Relaxed surfaces of SrAl2Ge2 (P-3m1)

Miller indices refer to the conventional cell with roughly a = 4.2 Å, c = 7.5 Å. A slab's termination, or an adsorbate's site, needn't be the most stable one. Unless it was free, the lattice is the bulk crystal's, which may come from another functional.

A (01-11) slab (10 Al, 10 Ge and 5 Sr atoms), relaxed in r2SCAN:
25
Lattice="4.2264 0 0 -2.1132 8.3183 0 0 0 30.4562" pbc="T T F"
Al 2.113 4.641 8.094
Ge 0 5.919 8.388
Sr 2.113 8.25 8.612
Ge 2.113 2.315 8.763
Al 0 3.496 9.677
Al 0 6.285 10.972
Ge 2.113 7.532 11.708
Sr 2.113 1.596 11.926
Ge 0 3.982 12.178
Al 2.113 5.207 12.919
Al 2.113 7.93 14.251
Ge 2.113 0.835 15.008
Sr 0 3.221 15.228
Ge 2.113 5.607 15.448
Al 0 6.83 16.205
Al 2.113 1.235 17.537
Ge 0 2.46 18.278
Sr 2.113 4.846 18.53
Ge 0 7.229 18.748
Al 0 0.157 19.484
Al 0 2.946 20.779
Ge 2.113 4.127 21.693
Sr 0 6.51 21.844
Ge 0 0.523 22.068
Al 2.113 1.801 22.362

A (01-12) slab (24 Al, 24 Ge and 12 Sr atoms), relaxed in r2SCAN:
60
Lattice="8.4528 0 0 0 10.4588 0 0 0 31.0849" pbc="T T F"
Sr 0 10.087 7.803
Ge 2.133 8.085 8.191
Ge 6.32 8.085 8.191
Al 4.226 6.819 8.329
Al 0 6.761 8.375
Ge 0 4.74 9.725
Ge 4.226 4.806 9.68
Al 2.103 6.19 10.186
Al 6.35 6.19 10.186
Sr 2.151 2.518 10.378
Sr 6.302 2.518 10.378
Al 2.142 9.257 10.497
Al 6.311 9.257 10.497
Ge 0 0.23 10.801
Ge 4.226 0.208 10.805
Ge 2.109 7.461 12.4
Ge 6.344 7.461 12.4
Al 0 8.836 12.709
Al 4.226 8.864 12.712
Sr 0 5.119 12.936
Sr 4.226 5.137 12.916
Al 0 1.406 13.123
Al 4.226 1.36 13.121
Ge 2.123 2.792 13.476
Ge 6.33 2.792 13.476
Ge 0 10.028 14.969
Ge 4.226 10.003 15.011
Al 2.12 0.95 15.327
Al 6.332 0.95 15.327
Sr 2.115 7.686 15.542
Sr 6.338 7.686 15.542
Al 2.12 3.962 15.758
Al 6.332 3.962 15.758
Ge 0 5.343 16.116
Ge 4.226 5.368 16.074
Ge 2.123 2.12 17.609
Ge 6.33 2.12 17.609
Al 0 3.506 17.962
Al 4.226 3.552 17.964
Sr 0 10.252 18.149
Sr 4.226 10.234 18.169
Al 0 6.535 18.376
Al 4.226 6.508 18.373
Ge 2.109 7.91 18.685
Ge 6.344 7.91 18.685
Ge 0 4.683 20.284
Ge 4.226 4.704 20.28
Al 2.142 6.114 20.588
Al 6.311 6.114 20.588
Sr 2.151 2.394 20.707
Sr 6.302 2.394 20.707
Al 2.103 9.181 20.899
Al 6.35 9.181 20.899
Ge 4.226 0.106 21.405
Ge 0 0.173 21.36
Al 0 8.61 22.71
Al 4.226 8.552 22.756
Ge 2.133 7.286 22.894
Ge 6.32 7.286 22.894
Sr 0 5.284 23.282
